Relaxed structures: F-43m InP(110) on P63/mmc WSe2(0001)

4 cells of InP(110) on 10 of WSe2(0001), with [001] along [1-100]; the film is strained by −0.9% and −2.9% in the plane and +1.8% along its normal. The learned potential PET-MAD placed the film on the substrate, for up to three pairs of terminations. DFT then relaxed up to 6 Å on each side of the interface, with the rest of the substrate held and the rest of the film rigid, and the same atoms of each slab alone.

The interface (44 In, 44 P, 80 Se and 40 W atoms), relaxed in r2SCAN+rVV10:
208
Lattice="0 5.7146 0 -16.4966 0 0 0 0 61.44" pbc="T T F"
Se -14.841 0.946 6.804
Se -11.541 0.946 6.804
Se -8.242 0.946 6.804
Se -4.942 0.946 6.804
Se -1.643 0.946 6.804
Se -16.49 3.803 6.804
Se -13.191 3.803 6.804
Se -9.892 3.803 6.804
Se -6.592 3.803 6.804
Se -3.293 3.803 6.804
W -16.493 1.898 8.467
W -13.194 1.898 8.467
W -9.894 1.898 8.467
W -6.595 1.898 8.467
W -3.296 1.898 8.467
W -14.843 4.755 8.467
W -11.544 4.755 8.467
W -8.245 4.755 8.467
W -4.945 4.755 8.467
W -1.646 4.755 8.467
Se -14.843 0.945 10.128
Se -11.544 0.945 10.128
Se -8.245 0.945 10.128
Se -4.945 0.945 10.128
Se -1.646 0.945 10.128
Se -16.493 3.803 10.128
Se -13.193 3.803 10.128
Se -9.894 3.803 10.128
Se -6.595 3.803 10.128
Se -3.296 3.803 10.128
Se -13.197 1.905 13.444
Se -9.898 1.905 13.444
Se -6.599 1.905 13.444
Se -3.299 1.905 13.444
Se 0 1.905 13.444
Se -14.847 4.762 13.444
Se -11.548 4.762 13.444
Se -8.248 4.762 13.444
Se -4.949 4.762 13.444
Se -1.65 4.762 13.444
W -14.847 0.952 15.11
W -11.548 0.952 15.11
W -8.248 0.952 15.11
W -4.949 0.952 15.11
W -1.65 0.952 15.11
W -13.197 3.81 15.11
W -9.898 3.81 15.11
W -6.599 3.81 15.11
W -3.299 3.81 15.11
W 0 3.81 15.11
Se -13.197 1.905 16.776
Se -9.898 1.905 16.776
Se -6.599 1.905 16.776
Se -3.299 1.905 16.776
Se 0 1.905 16.776
Se -14.847 4.762 16.776
Se -11.548 4.762 16.776
Se -8.248 4.762 16.776
Se -4.949 4.762 16.776
Se -1.65 4.762 16.776
Se -14.847 0.952 19.985
Se -11.548 0.952 19.985
Se -8.248 0.952 19.985
Se -4.949 0.952 19.985
Se -1.65 0.952 19.985
Se -13.197 3.81 19.985
Se -9.898 3.81 19.985
Se -6.599 3.81 19.985
Se -3.299 3.81 19.985
Se 0 3.81 19.985
W -13.197 1.905 21.652
W -9.898 1.905 21.652
W -6.599 1.905 21.652
W -3.299 1.905 21.652
W 0 1.905 21.652
W -14.847 4.762 21.652
W -11.548 4.762 21.652
W -8.248 4.762 21.652
W -4.949 4.762 21.652
W -1.65 4.762 21.652
Se -14.847 0.952 23.318
Se -11.548 0.952 23.318
Se -8.248 0.952 23.318
Se -4.949 0.952 23.318
Se -1.65 0.952 23.318
Se -13.197 3.81 23.318
Se -9.898 3.81 23.318
Se -6.599 3.81 23.318
Se -3.299 3.81 23.318
Se 0 3.81 23.318
Se -13.219 1.911 26.588
Se -9.919 1.902 26.568
Se -6.612 1.901 26.566
Se -3.31 1.909 26.584
Se -0.016 1.915 26.597
Se -8.265 4.742 26.581
Se -14.866 4.767 26.604
Se -11.57 4.754 26.591
Se -4.96 4.751 26.588
Se -1.662 4.766 26.602
W -8.265 0.943 28.224
W -11.562 0.953 28.241
W -4.967 0.95 28.237
W -14.863 0.966 28.262
W -1.667 0.964 28.26
W -13.215 3.807 28.266
W -9.916 3.796 28.253
W -6.614 3.795 28.251
W -3.314 3.805 28.263
W -0.016 3.812 28.272
Se -13.198 1.899 29.927
Se -9.902 1.883 29.899
Se -6.625 1.881 29.895
Se -3.333 1.896 29.922
Se -0.018 1.906 29.94
Se -14.862 4.779 29.927
Se -11.563 4.769 29.92
Se -8.265 4.76 29.913
Se -4.966 4.766 29.918
Se -1.667 4.778 29.926
P -14.536 3.097 33.02
P -10.416 3.097 33.045
P -6.268 3.098 33.05
P -2.144 3.096 33.023
In -12.475 4.369 33.64
In -8.342 4.361 33.623
In -4.206 4.368 33.638
In -0.092 4.372 33.65
In -14.524 1.915 35.293
In -10.399 1.907 35.303
In -6.281 1.907 35.305
In -2.157 1.913 35.294
P -12.466 0.447 35.394
P -8.34 0.438 35.386
P -4.214 0.446 35.394
P -0.091 0.452 35.398
P -14.526 3.275 37.468
P -10.402 3.274 37.472
P -6.277 3.275 37.473
P -2.152 3.275 37.468
In -12.465 4.739 37.512
In -8.339 4.74 37.51
In -4.214 4.739 37.512
In -0.091 4.74 37.513
P -12.463 0.442 39.608
P -8.339 0.442 39.608
P -4.215 0.442 39.608
P -0.091 0.442 39.608
In -14.526 1.898 39.608
In -10.402 1.898 39.608
In -6.277 1.898 39.608
In -2.153 1.898 39.608
P -14.526 3.299 41.725
P -10.402 3.299 41.725
P -6.277 3.299 41.725
P -2.153 3.299 41.725
In -12.464 4.755 41.725
In -8.339 4.755 41.725
In -4.215 4.755 41.725
In -0.091 4.755 41.725
P -12.463 0.442 43.843
P -8.339 0.442 43.843
P -4.215 0.442 43.843
P -0.091 0.442 43.843
In -14.526 1.898 43.843
In -10.402 1.898 43.843
In -6.277 1.898 43.843
In -2.153 1.898 43.843
P -14.526 3.299 45.96
P -10.402 3.299 45.96
P -6.277 3.299 45.96
P -2.153 3.299 45.96
In -12.464 4.755 45.961
In -8.339 4.755 45.961
In -4.215 4.755 45.961
In -0.091 4.755 45.961
P -12.463 0.442 48.078
P -8.339 0.442 48.078
P -4.215 0.442 48.078
P -0.091 0.442 48.078
In -14.526 1.898 48.078
In -10.402 1.898 48.078
In -6.277 1.898 48.078
In -2.153 1.898 48.078
P -14.525 3.268 50.218
P -10.401 3.268 50.218
P -6.277 3.268 50.218
P -2.153 3.268 50.218
In -12.463 4.734 50.16
In -8.338 4.734 50.16
In -4.214 4.734 50.16
In -0.09 4.734 50.16
P -12.463 0.436 52.281
P -8.339 0.436 52.281
P -4.215 0.436 52.281
P -0.091 0.436 52.281
In -14.525 1.892 52.391
In -10.401 1.892 52.391
In -6.277 1.892 52.391
In -2.152 1.892 52.391
In -12.467 4.338 54.002
In -8.342 4.338 54.002
In -4.218 4.338 54.002
In -0.094 4.338 54.002
P -14.528 3.098 54.667
P -10.404 3.098 54.667
P -6.279 3.098 54.667
P -2.155 3.098 54.667

The strained slab of F-43m InP(110) alone (44 In and 44 P atoms), relaxed in r2SCAN+rVV10:
88
Lattice="0 5.7146 0 -16.4966 0 0 0 0 35.84" pbc="T T F"
P -14.528 3.076 7.084
P -10.404 3.076 7.084
P -6.279 3.076 7.084
P -2.155 3.076 7.084
In -12.466 4.322 7.75
In -8.342 4.322 7.751
In -4.217 4.322 7.75
In -0.093 4.322 7.75
In -14.527 1.887 9.357
In -10.403 1.887 9.357
In -6.279 1.887 9.357
In -2.155 1.887 9.357
P -12.465 0.423 9.482
P -8.341 0.423 9.482
P -4.217 0.423 9.482
P -0.092 0.423 9.482
P -14.527 3.251 11.54
P -10.402 3.251 11.54
P -6.278 3.251 11.54
P -2.154 3.251 11.54
In -12.465 4.717 11.598
In -8.341 4.717 11.598
In -4.216 4.717 11.598
In -0.092 4.717 11.598
P -12.465 0.426 13.685
P -8.341 0.426 13.685
P -4.216 0.426 13.685
P -0.092 0.426 13.685
In -14.527 1.882 13.685
In -10.403 1.882 13.685
In -6.279 1.882 13.685
In -2.155 1.882 13.685
P -14.527 3.283 15.802
P -10.403 3.283 15.802
P -6.279 3.283 15.802
P -2.155 3.283 15.802
In -12.465 4.739 15.803
In -8.341 4.739 15.803
In -4.217 4.739 15.803
In -0.093 4.739 15.803
P -12.465 0.426 17.92
P -8.341 0.426 17.92
P -4.216 0.426 17.92
P -0.092 0.426 17.92
In -14.527 1.882 17.92
In -10.403 1.882 17.92
In -6.279 1.882 17.92
In -2.155 1.882 17.92
P -14.527 3.283 20.038
P -10.403 3.283 20.038
P -6.279 3.283 20.038
P -2.155 3.283 20.038
In -12.465 4.739 20.038
In -8.341 4.739 20.038
In -4.217 4.739 20.038
In -0.093 4.739 20.038
P -12.465 0.426 22.155
P -8.341 0.426 22.155
P -4.216 0.426 22.155
P -0.092 0.426 22.155
In -14.527 1.882 22.155
In -10.403 1.882 22.155
In -6.279 1.882 22.155
In -2.155 1.882 22.155
In -12.464 4.718 24.238
In -8.34 4.718 24.238
In -4.216 4.718 24.238
In -0.091 4.718 24.238
P -14.526 3.252 24.296
P -10.402 3.252 24.296
P -6.278 3.252 24.296
P -2.154 3.252 24.296
P -12.464 0.42 26.358
P -8.34 0.42 26.358
P -4.216 0.42 26.358
P -0.092 0.42 26.358
In -14.526 1.876 26.468
In -10.402 1.876 26.468
In -6.278 1.876 26.468
In -2.154 1.876 26.468
In -12.468 4.322 28.079
In -8.344 4.322 28.079
In -4.22 4.322 28.079
In -0.096 4.322 28.079
P -14.529 3.082 28.744
P -10.405 3.082 28.744
P -6.281 3.082 28.744
P -2.157 3.082 28.744
